Relaxed surfaces of Ta7O13N3 (R3m)

Miller indices refer to the conventional cell with roughly a = 12.2 Å, c = 14.9 Å. A slab's termination, or an adsorbate's site, needn't be the most stable one. Unless it was free, the lattice is the bulk crystal's, which may come from another functional.

A (02-21) slab (9 N, 39 O and 21 Ta atoms), relaxed in r2SCAN with the first 29 atoms held:
69
Lattice="11.8305 0 0 -5.9152 10.5625 0 0 0 29.4529" pbc="T T F"
O 5.915 0.068 12.247
O -2.852 5.488 12.298
O 2.852 5.488 12.298
N -1.351 8.009 12.308
N 1.351 8.009 12.308
O 0 5.731 12.353
Ta 0 9.076 13.496
Ta -1.573 6.45 13.559
Ta 1.573 6.45 13.559
N 0 7.253 14.522
O -1.448 4.702 14.599
O 1.448 4.702 14.599
O -1.459 9.813 14.638
O 1.459 9.813 14.638
O 0 1.986 14.69
O -2.952 7.27 14.68
O 2.952 7.27 14.68
O -4.511 9.924 14.771
O 4.511 9.924 14.771
Ta 0 3.776 15.239
Ta -3.003 9.032 15.314
Ta 3.003 9.032 15.314
Ta 0 0.393 15.828
O 0 3.693 17.095
O -3.063 9.113 17.145
O 3.063 9.113 17.145
N 1.351 1.072 17.155
N 10.479 1.072 17.155
O 5.915 9.356 17.201
O 2.439 1.593 7.546
N 6.509 5.062 8.049
O 5.127 2.638 8.117
Ta 3.476 2.139 8.81
Ta 6.674 3.454 9.107
Ta 5.904 6.07 9.467
O 4.03 6.571 9.583
O 8.539 3.854 9.687
O 6.864 1.452 9.772
O 2.756 3.653 9.76
O -1.427 6.295 9.933
O 0.134 8.96 9.855
O 4.004 0.678 9.972
O 1.267 6.156 9.963
O 7.514 6.883 10.138
Ta 5.75 0.15 10.423
N 5.828 4.465 10.467
Ta 2.827 5.403 10.457
Ta -2.993 5.553 10.481
Ta -0.009 7.347 11.018
O 4.078 2.872 17.094
O 7.089 2.786 18.305
Ta 5.358 3.59 18.307
Ta -0.179 2.126 18.402
O 5.496 5.485 18.509
Ta -4.453 9.88 18.501
Ta 4.269 10.019 18.512
Ta 2.952 2.059 18.552
O 1.454 2.895 19.237
O 2.942 0.306 19.25
N -0.05 0.309 19.386
O 10.187 2.919 19.367
O -4.571 8.169 19.366
O 4.361 8.318 19.42
O 8.772 0.309 19.451
Ta 8.434 2.187 19.56
N 4.354 2.856 19.636
Ta 5.734 7.04 19.653
O 7.865 2.571 21.129
O 5.734 6.52 21.285

A (02-21) slab (9 N, 39 O and 21 Ta atoms), relaxed in r2SCAN with the first 43 atoms held:
69
Lattice="11.8305 0 0 -5.9152 10.5625 0 0 0 31.9891" pbc="T T F"
N 0 0.003 12.221
O 1.459 2.563 12.337
O 10.371 2.563 12.337
O -4.467 8.015 12.298
O 4.467 8.015 12.298
O 2.952 0.02 12.379
O 8.879 0.02 12.379
O 5.915 5.298 12.389
O 4.511 2.674 12.47
O 7.319 2.674 12.47
Ta 5.915 7.089 12.938
Ta 3.003 1.782 13.012
Ta 8.827 1.782 13.012
Ta 5.915 3.705 13.527
O 3.063 1.863 14.844
O 8.768 1.863 14.844
O 5.915 7.005 14.793
O 5.915 2.106 14.9
N 4.564 4.385 14.854
N 7.266 4.385 14.854
Ta 5.915 5.451 16.043
Ta 4.342 2.825 16.105
Ta 7.488 2.825 16.105
O 4.467 1.077 17.145
O 7.364 1.077 17.145
N 5.915 3.628 17.068
O 2.963 3.645 17.227
O 8.867 3.645 17.227
O 4.456 6.188 17.185
O 7.374 6.188 17.185
O 0 8.923 17.236
O -1.404 6.299 17.318
O 1.404 6.299 17.318
Ta 5.915 0.151 17.786
Ta -2.912 5.407 17.86
Ta 2.912 5.407 17.86
Ta 0 7.33 18.375
O 5.915 0.068 19.641
O -2.852 5.488 19.692
O 2.852 5.488 19.692
O 0 5.731 19.747
N -1.351 8.009 19.702
N 1.351 8.009 19.702
O -1.417 4.059 7.171
O 1.417 4.059 7.171
O 0 1.236 7.416
Ta 0 3.249 7.782
Ta 0 0.077 8.868
O 0 3.306 9.837
N 1.367 0.717 10.019
N 10.463 0.717 10.019
O 5.915 8.969 10.004
Ta 0 2.037 11.138
Ta -4.422 9.778 11.372
Ta 4.422 9.778 11.372
Ta -1.587 6.605 20.888
Ta 1.587 6.605 20.888
Ta 0 9.231 21.107
O -4.45 9.721 21.147
O 4.45 9.721 21.147
N 0 7.242 21.906
O -2.945 7.198 22.037
O 2.945 7.198 22.037
O -1.481 9.839 22.034
O 1.481 9.839 22.034
Ta -3.312 9.11 22.354
Ta 3.312 9.11 22.354
O -3.938 9.442 23.961
O 3.938 9.442 23.961

A (10-11) slab (6 N, 26 O and 14 Ta atoms), relaxed in r2SCAN with the first 23 atoms held:
46
Lattice="8.4634 0 0 -0.1948 8.4612 0 0 0 31.8911" pbc="T T F"
N 7.517 0.925 11.842
O 3.077 0.981 11.761
Ta 1.049 1.174 11.776
O 1.019 3.132 11.761
O 7.359 5.362 11.761
O 5.161 7.37 11.761
Ta 7.119 7.385 11.776
O 0.753 7.535 11.922
Ta -0.063 4.26 12.793
Ta 4.008 8.426 12.793
N 0.942 0.968 13.774
O 5.334 1.018 13.822
O 7.374 3.105 13.822
O 0.92 5.409 13.832
O 2.883 7.417 13.832
N 7.322 7.497 13.774
Ta 7.324 1.114 13.916
Ta 0.854 7.436 14.025
O 7.374 1.065 15.909
O 0.824 7.465 15.982
Ta 8.401 0.061 17.087
O 0.92 1.126 18.212
O 7.164 7.516 18.212
O 1.964 6.351 8.814
O 1.334 0.719 9.835
O 7.58 7.111 9.835
Ta 0.964 7.329 9.838
O 0.718 7.569 20.125
O 3.181 0.925 20.257
N 7.494 0.947 20.35
Ta 1.219 1.063 20.309
O 1.085 3.063 20.339
O 7.417 5.26 20.257
Ta 7.234 7.218 20.309
O 5.232 7.306 20.339
Ta 0.005 4.176 21.368
Ta 4.093 8.36 21.368
N 0.967 0.912 22.232
Ta 7.399 1.04 22.181
N 7.379 7.473 22.232
O 5.382 0.922 22.448
O 7.471 3.06 22.448
O 0.96 5.372 22.372
O 2.92 7.378 22.372
Ta 0.945 7.348 22.826
O 0.852 7.438 24.534
